Relaxed surfaces of La3Cu2Sb4 (I-42d)

Miller indices refer to the conventional cell with roughly a = 9.8 Å, c = 10.0 Å. A slab's termination, or an adsorbate's site, needn't be the most stable one. Unless it was free, the lattice is the bulk crystal's, which may come from another functional.

A (101) slab (8 Cu, 12 La and 16 Sb atoms), relaxed in r2SCAN with the first 16 atoms held:
36
Lattice="8.5274 0 0 2.9249 8.0101 0 0 0 29.5586" pbc="T T F"
La 2.833 4.964 12.222
Sb 3.866 1.748 12.325
Cu 1.325 2.381 13.017
La 7.097 6.321 13.017
Sb 3.973 7.788 13.709
La 6.91 1.851 13.812
Sb 9.222 4.332 14.752
Sb 4.958 4.423 14.806
La 2.678 1.873 15.637
Cu 5.589 6.891 15.658
Sb 8.129 7.804 15.872
Cu 5.492 2.388 16.51
La 2.646 6.457 16.51
Sb 8.027 1.769 17.148
Cu 9.756 3.841 17.361
La 6.941 4.855 17.383
Sb 7.492 0.463 8.138
Sb 2.544 3.709 8.63
Cu 8.64 2.723 8.79
La 8.535 5.689 8.761
Cu 2.964 6.249 9.224
La 5.496 2.683 9.701
Sb 5.486 5.977 9.835
La 1.343 0.868 10.522
Cu 7.13 7.851 10.542
Sb 9.717 7.724 10.925
Sb 8.216 3.667 11.32
Sb 3.722 3.48 18.19
Sb 5.217 7.536 18.423
La 5.416 0.815 19.125
Sb 9.623 5.656 19.384
La 1.036 2.275 19.886
Cu 7.269 5.883 20.395
La 4.162 5.333 20.637
Sb 6.628 3.4 20.774
Sb 5.952 7.968 21.208

A (101) slab (8 Cu, 12 La and 16 Sb atoms), relaxed in r2SCAN with the first 13 atoms held:
36
Lattice="8.5274 0 0 2.9249 8.0101 0 0 0 29.5091" pbc="T T F"
Sb 8.027 1.769 12.644
Cu 9.756 3.841 12.857
La 6.941 4.855 12.878
Sb 3.763 3.588 13.709
Sb 5.312 7.561 13.763
La 5.511 0.872 14.703
Sb 9.468 5.667 14.806
La 1.247 2.23 15.498
Cu 6.928 6.299 15.498
Sb 6.651 3.696 16.19
La 3.985 5.769 16.294
Sb 3.372 0.24 17.234
Sb 7.636 0.332 17.288
Sb 3.613 1.396 7.783
Cu 1.556 2.545 8.622
La 7.101 6.341 8.743
Sb 4.247 7.859 8.892
La 6.974 1.91 9.543
Sb 9.235 4.381 10.147
Sb 4.963 4.369 10.203
Cu 5.548 6.873 11.133
La 2.695 1.863 11.177
Sb 8.194 7.809 11.388
Cu 5.486 2.427 12.022
La 2.669 6.414 11.987
Cu 8.293 2.788 18.051
La 8.294 5.793 18.089
Sb 2.288 3.668 18.436
La 5.405 2.343 18.961
Cu 2.562 6.342 19
La 1.127 0.746 19.728
Cu 6.87 7.47 19.862
Sb 5.023 5.598 20.007
Sb 8.087 3.427 20.593
Sb 9.335 7.593 20.806
La 2.174 4.92 21.451

A (001) slab (12 Cu, 18 La and 24 Sb atoms), relaxed in r2SCAN with the first 21 atoms held:
54
Lattice="9.775 0 0 0 9.775 0 0 0 30.1583" pbc="T T F"
Sb 1.736 0.783 12.35
Sb 8.039 8.992 12.35
La 4.887 0 12.814
Sb 5.67 3.152 13.278
Sb 4.105 6.623 13.278
Cu 7.331 1.191 14.063
La 2.444 3.775 14.063
La 7.331 6 14.063
Cu 2.444 8.584 14.063
Sb 8.992 3.152 14.847
Sb 0.783 6.623 14.847
La 0 0 15.311
Sb 3.152 0.783 15.775
Sb 6.623 8.992 15.775
Cu 1.191 2.444 16.56
La 6 2.444 16.56
La 3.775 7.331 16.56
Cu 8.584 7.331 16.56
Sb 3.152 4.105 17.344
Sb 6.623 5.67 17.344
La 0 4.887 17.808
La 0 4.887 8.142
Sb 9.062 1.821 8.199
Sb 0.712 7.954 8.199
La 2.312 0.881 9.16
Cu 7.327 3.434 9.229
Cu 2.447 6.341 9.229
La 7.463 8.894 9.16
Sb 5.46 1.754 9.684
Sb 4.315 8.02 9.684
La 4.887 4.887 10.549
Sb 1.827 4.084 10.587
Sb 7.948 5.69 10.587
Cu 3.679 2.388 11.562
La 8.671 2.435 11.596
La 1.104 7.34 11.596
Cu 6.096 7.387 11.562
Sb 9.035 1.733 18.325
Sb 0.74 8.042 18.325
La 2.473 1.097 18.977
La 7.302 8.678 18.977
Cu 7.364 3.702 19.107
Cu 2.411 6.073 19.107
Sb 5.769 1.75 20.112
La 4.887 4.887 20.137
Sb 4.006 8.025 20.112
Sb 1.884 4.179 21.068
Sb 7.891 5.596 21.068
Cu 3.548 2.227 21.411
La 8.94 2.566 21.415
La 0.835 7.209 21.415
Cu 6.227 7.548 21.411
Sb 7.167 0.048 22.08
Sb 2.608 9.727 22.08

A (112) slab (12 Cu, 18 La and 24 Sb atoms), relaxed in r2SCAN with the first 18 atoms held:
54
Lattice="8.5274 0 0 0 13.8239 0 0 0 26.8256" pbc="T T F"
La 5.387 2.515 11.868
La 1.123 7.853 11.868
Sb 3.075 5.131 12.31
Sb 7.338 5.237 12.31
Cu 2.444 2.57 12.822
Cu 6.707 7.798 12.822
Sb 1.345 11.042 12.996
Sb 5.608 13.15 12.996
Sb 8.431 1.675 13.1
Sb 4.167 8.693 13.1
Cu 3.879 11.254 13.86
Cu 8.143 12.938 13.86
La 2.43 0 14.353
La 6.694 10.368 14.353
La 0.936 4.397 14.814
La 5.2 5.971 14.814
Sb 4.06 2.782 14.958
Sb 8.323 7.586 14.958
La 4.234 0.76 8.131
La 8.498 9.608 8.131
Sb 5.968 11.925 8.052
Sb 1.704 12.267 8.052
Cu 1.036 0.753 8.927
Sb 7.175 1.796 8.91
Sb 2.911 8.572 8.91
Cu 5.3 9.615 8.927
Sb 4.139 4.098 9.031
Sb 8.402 6.27 9.031
Cu 6.687 4.296 9.578
Cu 2.423 6.072 9.578
La 0.986 3.473 10.394
La 5.25 6.895 10.394
La 3.823 11.306 10.769
La 8.087 12.886 10.769
Sb 2.763 0.694 10.952
Sb 7.027 9.674 10.952
La 6.74 0.941 16.002
La 2.477 9.426 16.002
Sb 0.14 12.048 16.325
Sb 4.403 12.144 16.325
Cu 3.786 0.85 16.809
Cu 8.05 9.518 16.809
Sb 1.261 1.725 17.315
Sb 5.524 8.643 17.315
Sb 6.918 4.21 17.365
Sb 2.654 6.158 17.365
Cu 0.956 4.215 17.755
Cu 5.22 6.153 17.755
La 3.969 3.325 18.261
La 8.233 7.043 18.261
La 6.462 11.341 18.637
La 2.198 12.85 18.637
Sb 5.144 0.461 19.098
Sb 0.88 9.907 19.098

A (103) slab (16 Cu, 24 La and 32 Sb atoms), relaxed in r2SCAN with the first 30 atoms held:
72
Lattice="9.775 0 0 4.8875 15.4896 0 0 0 28.1361" pbc="T T F"
La 4.887 2.415 12.427
Sb 8.039 8.438 12.523
La 12.219 13.929 12.462
Sb 1.736 3.306 12.614
Sb 4.105 10.98 12.638
Cu 3.696 5.131 12.821
La 8.662 5.131 12.821
Sb 11.511 6.956 13.028
Sb 8.992 14.772 13.004
Sb 8.039 1.824 13.119
La 4.887 7.847 13.215
La 7.331 11.823 13.18
Cu 12.219 9.377 14.013
Sb 10.558 11.486 14.123
La 1.113 0.505 14.397
Cu 6.079 0.505 14.397
Sb 5.67 5.013 14.671
Cu 7.331 7.122 14.781
La 2.444 4.676 15.614
La 9.775 8.652 15.579
Sb 12.926 14.675 15.675
Sb 4.105 1.727 15.79
Sb 6.623 9.543 15.766
La 3.775 11.368 15.973
Cu 8.584 11.368 15.973
Sb 8.992 5.519 16.155
Sb 6.623 13.193 16.18
La 7.331 2.57 16.331
Sb 3.152 8.061 16.271
La 9.775 14.084 16.367
La 5.904 3.339 8.348
Sb 11.124 7.921 8.35
Cu 1.132 3.53 8.359
Sb 5.733 14.62 8.385
Cu 12.076 10.233 8.53
Sb 8.805 4.718 9.145
Sb 3.13 2.186 9.174
Sb 11.486 12.546 9.346
Sb 4.115 8.466 9.363
La 4.892 11.69 9.408
La 7.389 7.691 9.496
Cu 13.228 14.423 9.496
La 8.731 14.286 9.725
Sb 6.587 0.761 9.861
Sb 7.988 10.909 9.851
La 2.413 5.554 10.145
La 9.721 1.71 10.254
Cu 7.291 3.201 10.897
Sb 5.638 5.29 10.909
La 10.835 9.765 11.222
Cu 6.081 9.8 11.338
Sb 5.73 14.284 11.298
Cu 2.491 0.927 11.603
Cu 2.489 0.098 17.165
La 5.962 6.67 17.476
Cu 10.919 6.749 17.537
Sb 0.781 2.076 17.576
Sb 10.498 11.181 17.731
Cu 12.208 12.896 18.457
Sb 11.681 15.402 18.567
La 7.44 11.047 18.715
La 5.083 14.508 18.749
Cu 8.353 1.896 19.024
La 3.895 2.217 18.952
Sb 3.127 5.601 18.968
La 9.808 4.696 19.227
Sb 8.931 8.012 19.248
La 12.078 8.897 19.263
Sb 4.329 11.443 19.41
Sb 8.249 14.545 19.461
Sb 6.672 3.76 19.649
Cu 7.471 6.121 20.052

A (100) slab (12 Cu, 18 La and 24 Sb atoms), relaxed in r2SCAN with the first 22 atoms held:
54
Lattice="9.775 0 0 0 9.9883 0 0 0 30.3024" pbc="T T F"
Sb 3.152 2.961 12.707
Sb 1.736 9.524 12.707
La 2.444 6.243 13.037
Cu 7.331 1.249 13.116
Sb 8.992 5.458 13.661
Sb 5.67 7.027 13.661
Cu 1.191 3.746 14.368
La 6 3.746 14.368
Cu 3.696 8.74 14.368
La 8.662 8.74 14.368
Sb 5.67 0.464 15.076
Sb 8.992 2.033 15.076
Cu 7.331 6.243 15.621
La 2.444 1.249 15.699
Sb 3.152 4.53 16.029
Sb 1.736 7.955 16.029
La 0 4.994 16.812
La 4.887 7.491 16.812
Sb 6.623 4.53 17.595
Sb 8.039 7.955 17.595
La 7.331 1.249 17.925
Cu 2.444 6.243 18.003
Sb 8.12 8.116 8.319
La 7.352 1.235 8.437
Cu 2.437 6.218 8.615
Sb 4.113 0.581 8.687
Sb 0.811 2.066 8.715
Cu 5.864 8.743 9.278
Cu 8.687 3.654 9.632
La 1.27 8.774 9.573
La 3.619 3.715 9.659
Sb 0.64 5.431 10.144
Sb 4.248 6.967 10.154
Cu 2.458 1.245 10.722
La 7.308 6.243 10.948
Sb 8.085 9.447 11.007
Sb 6.573 3.036 11.063
La 0.023 2.477 11.942
La 4.892 9.948 11.882
Sb 4.182 0.491 18.488
Sb 0.719 2.071 18.517
Cu 6.091 8.76 19.246
Cu 8.531 3.724 19.264
La 3.781 3.808 19.259
La 1.143 8.661 19.363
Sb 4.119 7.092 20.041
Sb 0.79 5.315 20.059
Cu 2.434 1.238 20.266
La 7.315 6.246 20.321
Sb 6.542 3.122 20.999
Sb 8.097 9.34 20.968
La 5.091 0.253 21.586
La 9.551 2.184 21.604
Sb 2.177 0.538 22.636

A (213) slab (16 Cu, 24 La and 32 Sb atoms), relaxed in r2SCAN with the first 30 atoms held:
72
Lattice="8.5274 0 0 -2.9249 21.1273 0 0 0 26.2431" pbc="T T F"
La 4.048 3.55 11.169
Sb 0.006 8.965 11.261
Sb 2.721 17.448 11.603
Sb 4.27 6.896 11.665
La -0.403 15.835 11.772
Sb 6 0.963 12.124
Sb 1.736 1.067 12.104
Cu 1.105 3.678 12.116
Cu 2.541 8.923 12.149
La 3.861 14.29 12.073
Sb 7.092 4.61 12.217
La 5.387 19.438 12.192
Cu 6.804 7.269 12.472
La 5.355 9.886 12.464
Sb -1.543 12.733 12.524
La 1.092 6.494 13.126
Cu 2.444 19.675 13.117
Sb -0.096 18.85 13.561
La 1.123 11.11 13.817
Sb 5.608 16.524 13.909
Sb 2.721 3.88 14.252
Sb 1.345 14.455 14.313
La 8.125 2.267 14.42
La 3.861 0.723 14.722
La 5.387 5.87 14.84
Sb 3.075 8.523 14.773
Sb -1.189 8.627 14.753
Cu 6.707 11.238 14.765
Cu -0.384 16.482 14.798
Sb 4.167 12.17 14.865
Sb 5.649 3.825 8.195
Cu -0.432 4.436 8.173
La 4.224 17.052 8.824
Sb 3.884 20.391 8.802
Sb 5.407 9.956 9.06
Sb 2.476 1.268 9.188
Cu 5.15 1.392 9.179
Cu -2.117 20.375 9.182
La 2.622 8.072 9.318
Sb 1.722 14.572 9.271
Sb 5.972 14.458 9.369
Sb -1.298 17.973 9.353
Cu 1.076 17.016 9.546
La 6.768 6.63 9.621
La -0.236 12.02 9.673
Sb 1.397 5.147 9.782
La 7.982 2.178 9.942
Cu 5.367 12.164 10.421
Sb 2.961 11.091 10.523
La 1.026 19.953 10.544
Sb 4.126 20.35 15.004
La 2.53 17.51 15.129
Cu 3.916 14.851 15.156
Cu 2.426 6.095 15.707
La -1.782 14.062 15.827
Sb -0.15 5.312 16.416
La -1.85 18.612 16.376
La 5.17 9.705 16.834
Sb 5.487 2.738 17.021
Sb -0.317 11.368 17.047
La 0.89 8.233 17.152
Cu 8.047 2.899 17.299
La 2.126 13.743 17.294
Sb 1.164 0.906 17.364
Sb 0.101 16.268 17.449
La 2.554 3.91 17.575
Sb 4.488 15.92 17.583
Cu 3.716 0.925 17.718
Sb 1.044 19.461 17.744
Sb 3.813 6.906 17.865
Cu 2.424 17.296 18.031
La 3.736 21.089 17.964

A (211) slab (12 Cu, 18 La and 24 Sb atoms), relaxed in r2SCAN with the first 18 atoms held:
54
Lattice="8.5274 0 0 0.2473 13.9734 0 0 0 26.8632" pbc="T T F"
La 7.097 1.545 11.825
La 2.925 10.356 11.869
Sb 0.942 12.928 12.333
Sb 5.205 12.98 12.425
Sb 6.791 4.868 12.944
Cu 5.74 10.365 12.883
Sb 2.634 7.03 12.987
Sb 8.274 9.51 13.126
Sb 3.973 2.469 13.157
Cu 4.25 5.07 13.859
La 1.307 4.213 14.283
Cu 1.476 11.199 14.347
Cu 5.589 0.718 14.397
La 5.758 7.704 14.462
La 7.189 12.066 14.873
La 2.893 13.89 14.918
Sb 8.129 1.402 15.038
Sb 4.011 10.553 14.959
La 0.077 3.363 8.012
La 4.382 8.388 8.026
Sb 6.363 5.602 8.298
Sb 2.165 6.079 8.302
Sb 5.427 2.846 8.774
Sb 3.911 11.638 8.848
Sb 1.607 9.702 8.878
Sb 8.323 0.168 9.004
Cu 2.908 3.598 8.984
Cu 1.556 12.207 9.743
Cu 7.098 4.243 10.418
Cu 2.838 7.768 10.378
La 7.185 11.389 10.4
La 2.833 0.736 10.545
La 4.235 5.164 10.912
La 8.513 6.903 10.931
Sb 1.092 3.556 10.998
Sb 5.52 8.447 11.003
La 1.493 8.44 15.769
La 5.527 3.353 15.949
Sb 3.591 5.936 16.254
Sb 7.932 5.908 16.423
Cu 8.412 3.329 16.886
Sb 1.206 11.775 16.997
Sb 5.432 13.705 17.249
Sb 2.471 2.24 17.319
Sb 6.859 9.292 17.47
Cu 7.204 11.797 17.719
La 4.086 10.781 18.064
La 8.242 0.671 18.155
Cu 0.199 7.708 18.317
Cu 4.966 1.98 18.479
La 5.597 6.579 18.614
La 1.547 4.98 18.661
Sb 6.937 3.504 19.172
Sb 2.606 7.996 19.178

A (110) slab (16 Cu, 24 La and 32 Sb atoms), relaxed in r2SCAN with the first 30 atoms held:
72
Lattice="8.5274 0 0 -3.1721 16.1922 0 0 0 29.4639" pbc="T T F"
Cu 7.078 0.493 12.162
La 7.097 3.587 12.217
Cu 1.229 8.589 12.162
La 1.247 11.683 12.217
Sb 4.958 6.091 12.951
Sb -0.892 14.187 12.951
Sb 0.694 6.091 13.057
Sb 3.372 14.187 13.057
Cu 2.815 0.493 13.846
La 2.833 3.587 13.791
Cu 5.492 8.589 13.846
La 5.511 11.683 13.791
Sb 5.349 1.357 14.058
Sb -0.5 9.453 14.058
La 0 0 14.732
La 2.678 8.096 14.732
Sb -0.291 3.443 15.406
Sb 2.387 11.539 15.406
Cu 1.325 5.579 15.618
Cu 4.003 13.675 15.618
La 6.91 6.533 15.673
La 1.06 14.629 15.673
Sb 2.527 1.253 16.407
Sb 5.204 9.349 16.407
Sb 3.866 5.301 16.513
Sb -1.984 13.397 16.513
La 5.571 2.485 17.247
La -0.279 10.581 17.247
Cu -0.013 1.531 17.302
Cu 2.664 9.627 17.302
La 5.924 4.026 8.026
Sb 5.118 7.395 8.357
Sb -0.568 15.798 8.371
Cu -1.573 9.212 8.63
Cu 4.293 1.482 8.878
La 1.271 2.39 9.123
La 4.003 10.47 9.062
Sb 6.839 1.151 9.467
Sb -0.262 5.25 9.543
Cu 0.012 13.572 9.528
Sb 0.854 9.457 9.595
Sb 2.58 13.275 9.646
Sb -1.472 11.461 10.043
Cu 5.633 5.647 10.357
La 5.539 14.688 10.435
Sb 3.979 3.556 10.458
La 2.666 6.587 10.458
La 1.158 15.984 11.25
La -1.569 8.069 11.287
Sb 1.083 1.37 12.038
Sb 3.779 9.471 12.005
Sb 3.706 15.6 17.428
Sb 1.045 7.49 17.453
La 1.343 4 18.195
La 4.148 12.058 18.198
La 4.152 7.62 19.014
La -1.778 15.635 19.02
Cu 4.087 4.514 19.096
Sb 6.652 5.431 19.089
Sb 0.685 13.374 19.096
Cu -1.676 12.474 19.698
Sb 3.603 1.874 19.902
Sb 6.398 9.975 19.93
Sb 2.144 10.106 19.887
Sb 7.931 1.96 20.052
La 2.617 15.683 20.329
La 0.099 7.682 20.424
Cu 2.645 12.526 20.589
Cu 0.063 4.462 20.705
Sb 4.944 13.591 21.045
Sb 2.506 5.489 21.078
La 5.485 3.706 21.45

A (301) slab (16 Cu, 24 La and 32 Sb atoms), relaxed in r2SCAN with the first 34 atoms held:
72
Lattice="9.775 0 0 4.8875 15.7595 0 0 0 29.5081" pbc="T T F"
La 2.444 4.074 12.249
La 4.887 7.98 12.353
Sb 10.558 13.708 12.395
Sb 6.623 11.038 12.527
Sb 8.992 3.135 12.598
Cu 1.191 1.287 12.74
La 6 1.287 12.74
Sb 13.88 15.199 12.882
Sb 11.511 7.296 12.953
Sb 5.67 4.626 13.085
La 9.775 10.354 13.127
La 7.331 14.26 13.231
Cu 7.331 8.798 13.872
Sb 12.926 10.553 14.015
Cu 3.696 6.035 14.289
La 8.662 6.035 14.289
Sb 3.152 1.518 14.562
Cu 7.331 3.273 14.705
La 12.219 13.57 15.347
La 9.775 1.716 15.45
Sb 5.67 7.444 15.493
Sb 1.736 4.774 15.624
Sb 8.992 12.631 15.696
La 6 10.783 15.838
Cu 10.966 10.783 15.838
Sb 8.992 8.935 15.979
Sb 6.623 1.032 16.051
La 4.887 4.09 16.225
Sb 5.67 14.122 16.182
La 12.219 7.996 16.329
Cu 2.444 2.534 16.97
Sb 8.039 4.289 17.113
La 8.662 15.531 17.386
Cu 13.471 15.531 17.386
Sb 8.009 6.974 8.508
Cu 7.307 15.543 9.136
Sb 6.716 1.091 9.193
Cu 5.579 7.345 9.301
La 9.831 14.192 9.334
Sb 4.033 9.423 9.435
La 7.253 10.071 9.457
Sb 6.539 13.283 9.616
Sb 3.85 5.523 9.739
La 11.053 7.599 9.719
Sb 10.536 10.925 9.852
La 9.728 0.896 10.156
La 6.795 4.448 10.162
Sb 3.207 1.251 10.93
Cu 12.18 15.092 10.934
La 13.546 12.223 11.22
Cu 8.561 12.276 11.153
Sb 8.082 7.579 11.361
Cu 12.213 9.568 11.588
Sb 12.966 11.022 17.578
Cu 7.249 12.638 17.688
La 7.296 7.445 18.326
La 9.774 11.118 18.451
Sb 0.793 1.113 18.708
Sb 4.188 6.463 18.718
La 11.151 4.611 18.887
Sb 11.469 14.344 18.918
La 7.25 1.807 19.146
Sb 4.033 2.605 19.137
Cu 5.778 4.527 19.144
La 4.813 13.589 19.219
Sb 6.562 10.79 19.447
Sb 10.442 8.1 19.733
Cu 12.001 12.011 19.935
Sb 8.131 4.815 20.036
La 3.704 9.199 20.133
Cu 8.562 9.708 20.607
Sb 10.853 10.372 21.61

A (310) slab (16 Cu, 24 La and 32 Sb atoms), relaxed in r2SCAN with the first 29 atoms held:
72
Lattice="9.9883 0 0 -4.9942 15.4556 0 0 0 27.6556" pbc="T T F"
La 1.249 9.556 12.036
La 3.746 5.761 12.174
Sb -4.53 15.309 12.203
Sb 7.027 4.986 12.263
Sb -0.464 12.618 12.31
La 0 3.091 12.457
Sb 4.53 9.019 12.603
La 3.746 0.421 12.74
Sb 7.027 1.197 12.65
Sb 0.464 6.328 12.711
La -3.746 12.082 12.878
Cu -1.249 10.423 13.645
Cu 1.249 14.267 13.606
Sb 2.961 12.171 13.653
La -2.497 7.728 14.002
Cu 1.249 1.188 14.398
Sb 2.961 3.285 14.351
Cu -1.249 5.033 14.36
La 6.243 3.374 15.127
Sb 0.464 9.127 15.294
La 3.746 15.035 15.265
Sb 4.53 6.436 15.402
Sb -2.961 14.259 15.354
La 0 12.364 15.548
Sb -0.464 2.837 15.694
Sb -2.961 10.47 15.742
Sb 5.458 0.146 15.802
La 3.746 9.694 15.831
La 1.249 5.899 15.969
Sb 7.706 0.441 8.149
La 2.788 4.8 8.106
Cu 1.749 13.449 8.206
Cu 3.7 1.732 8.713
Sb 5.608 6.04 8.941
Sb -0.185 15.012 8.934
La 1.104 0.171 9.132
Sb -0.327 3.325 9.053
Sb 1.993 11.062 9.102
La 4.677 9.152 9.337
La -1.158 11.89 9.376
Sb 1.848 7.359 9.496
Sb 5.58 12.407 9.57
La 6.327 2.867 9.884
La -1.249 6.43 9.887
Cu 8.737 1.166 10.523
Cu 1.272 4.951 10.54
Sb 2.998 2.938 10.739
La 2.595 13.889 10.931
Sb -2.038 9.39 11.171
Cu 3.761 11.199 11.216
Cu 6.187 7.369 11.262
Cu 6.21 8.069 16.738
Cu 3.766 4.243 16.783
Sb 7.995 6.1 16.861
La 2.572 1.573 17.073
Sb 2.904 12.526 17.361
Cu -1.324 14.285 17.455
Cu 1.277 10.517 17.673
La -1.269 9.085 18.098
La -3.787 12.62 18.081
Sb 5.605 2.958 18.406
La 8.838 3.553 18.628
La 4.801 6.171 18.658
Sb 2.511 8.493 18.706
Sb 1.994 4.452 18.872
Sb 5.304 9.383 18.875
Sb -0.489 12.167 18.868
La 1.069 15.126 18.863
Sb -0.112 0.5 19.055
Cu 3.677 13.845 19.27
Cu 1.804 2.085 19.82
Sb -2.367 15.025 19.851

A (312) slab (16 Cu, 24 La and 32 Sb atoms), relaxed in r2SCAN with the first 34 atoms held:
72
Lattice="8.5274 0 0 3.1721 21.2905 0 0 0 27.7568" pbc="T T F"
Sb 5.349 3.893 11.722
La 7.344 17.116 11.942
Cu 2.911 9.221 11.996
Sb 8.237 1.432 12.052
Sb 7.038 20.59 12.416
Sb 5.452 10.014 12.497
Cu 7.078 5.782 12.604
La 8.496 8.532 12.658
Sb 9.469 14.667 12.928
La 4.264 6.732 12.957
La 2.925 12.054 12.957
Sb 5.205 14.736 13.009
Sb 4.22 18.275 13.077
Sb 1.086 5.262 13.325
Cu 4.498 20.961 13.277
La 2.833 2.371 13.373
La 10.082 20.199 13.854
Cu 5.74 12.254 13.951
Sb 8.274 11.46 14.351
La 7.097 3.393 14.57
Cu 5.836 16.788 14.624
Sb 2.634 8.998 14.68
Sb 6.791 6.866 15.044
Sb 8.377 17.581 15.125
Cu 10.003 13.348 15.232
La 2.893 16.098 15.286
Sb 0.694 0.943 15.557
Sb 4.958 1.012 15.638
La 7.189 14.298 15.585
La 5.85 19.621 15.585
Sb 3.973 4.551 15.705
Cu 4.25 7.237 15.906
La 5.758 9.937 16.002
Sb 4.011 12.829 15.954
Sb 6.896 2.986 7.796
Cu 7.175 5.503 8.196
La 4.427 4.897 8.864
Sb 5.686 17.608 9.192
Cu 8.604 1.852 9.372
La 4.436 9.509 9.529
Sb 3.785 12.83 9.617
Sb 2.608 2.402 9.767
Sb 6.692 7.226 10.068
Sb 10.067 10.869 10.143
Cu 7.395 19.292 10.061
La 5.602 1 10.168
Sb 2.365 7.109 10.226
La 4.401 20.314 10.344
La 8.547 4.443 10.447
Sb 9.922 19.013 10.473
Cu 10.158 13.42 10.806
La 3.26 16.252 10.78
Cu 2.82 4.681 11.337
La 7.13 12.643 11.421
La 1.27 6.53 16.313
Cu 8.663 19.817 16.614
Cu 5.568 3.108 17.242
La 10.124 10.886 17.155
Sb 11.184 18.802 17.216
Sb 5.447 16.533 17.27
Sb 9.614 14.258 17.664
La 2.82 2.04 17.77
La 7.064 0.526 18.102
Sb 8.262 3.759 18.071
La 5.7 6.089 18.157
Sb 3.571 8.425 18.168
Sb 8.001 8.591 18.326
La 8.447 17.304 18.3
Cu 5.101 18.877 18.292
Sb 7.159 20.326 18.795
Cu 8.514 6.191 18.944
Sb 5.979 3.136 19.782
